Relaxed crystal structures

RuC4O4 (Ibam), relaxed in r2SCAN+rVV10:
{"group": "Ibam", "cell": {"a": 6.768, "b": 13.975, "c": 5.726}, "sites": [["Ru", "4c", 0, 0, 0], ["C", "8j", 0.1211, 0.1257, 0], ["C", "8j", 0.2578, 0.9403, 0], ["O", "8j", 0.0904, 0.4045, 0], ["O", "8j", 0.1923, 0.1998, 0]]}
